Relaxed point defects in Sc3TiN4 (Cmmm)

Each is one defect in a periodic cell, named by the atoms that it adds and removes. Nearby atoms may have rearranged, and its site needn't be the most stable one. Unless it was free, the lattice is the bulk crystal's, which may come from another functional.

One interstitial Ni atom (N32NiSc24Ti8), relaxed in r2SCAN with the lattice free:
65
Lattice="-6.3337 0 -6.3294 0 -8.8372 6.3294 0 -17.6745 25.3177" pbc="T T T"
N -6.314 -2.274 -3.167
N -4.791 -4.383 -1.586
N -6.292 -6.546 0.006
Ti -6.28 -4.402 -0.005
Sc -4.738 -6.61 1.571
Sc -1.548 -2.256 1.627
N -3.157 -6.709 3.143
Sc -3.157 -4.441 3.167
Sc -4.735 -10.963 4.744
N -4.945 -8.809 4.744
Ni -3.157 -8.233 4.744
Sc -1.437 -6.56 4.744
N -1.5 -4.414 4.744
N -6.314 -11.112 6.325
N -3.157 -6.709 6.344
N -3.157 -10.976 6.396
Ti -3.157 -8.971 6.762
N -4.799 -13.259 7.911
Sc -4.765 -11.093 7.956
N -4.696 -8.854 7.955
N -1.617 -8.854 7.955
N -6.333 -11.112 9.492
N -3.157 -11.023 9.522
Sc -0.04 -8.833 9.505
Sc -4.876 -15.397 11.073
N -4.813 -13.251 11.073
Sc -4.741 -11.079 11.073
Sc -1.572 -11.079 11.073
Sc -3.157 -13.278 12.65
N -3.157 -11.023 12.625
Sc -4.738 -15.448 14.246
Sc -1.575 -15.448 14.246
N -1.514 -13.259 14.236
Sc -1.548 -11.093 14.19
Sc -6.273 -17.67 15.835
N -3.157 -15.5 15.835
N -0.021 -15.384 15.812
Ti -0.033 -13.239 15.822
Ti -3.157 -17.692 15.946
N -4.674 -17.674 17.403
N -1.639 -17.674 17.403
Sc -4.708 -15.435 17.403
Sc -1.605 -15.435 17.403
N -1.522 -13.221 17.403
Ti -3.157 -17.692 18.859
N -6.333 -19.949 18.984
Sc -6.273 -17.67 18.971
Sc -0.04 -17.67 18.971
N -3.157 -15.5 18.97
N -0.021 -15.384 18.994
Sc -4.765 -19.93 20.52
N -4.696 -17.691 20.521
N -1.617 -17.691 20.521
N -4.799 -22.096 20.565
Ti -3.157 -17.808 21.714
N -6.292 -24.221 22.141
N -3.157 -19.813 22.08
Ti -6.28 -22.077 22.152
Sc -3.157 -22.076 22.154
Sc -1.578 -19.8 23.732
N -1.368 -17.646 23.732
Sc -3.157 -22.076 25.31
Ti -0.033 -22.077 25.312
Sc -1.575 -24.285 26.889
N -1.514 -22.096 26.899
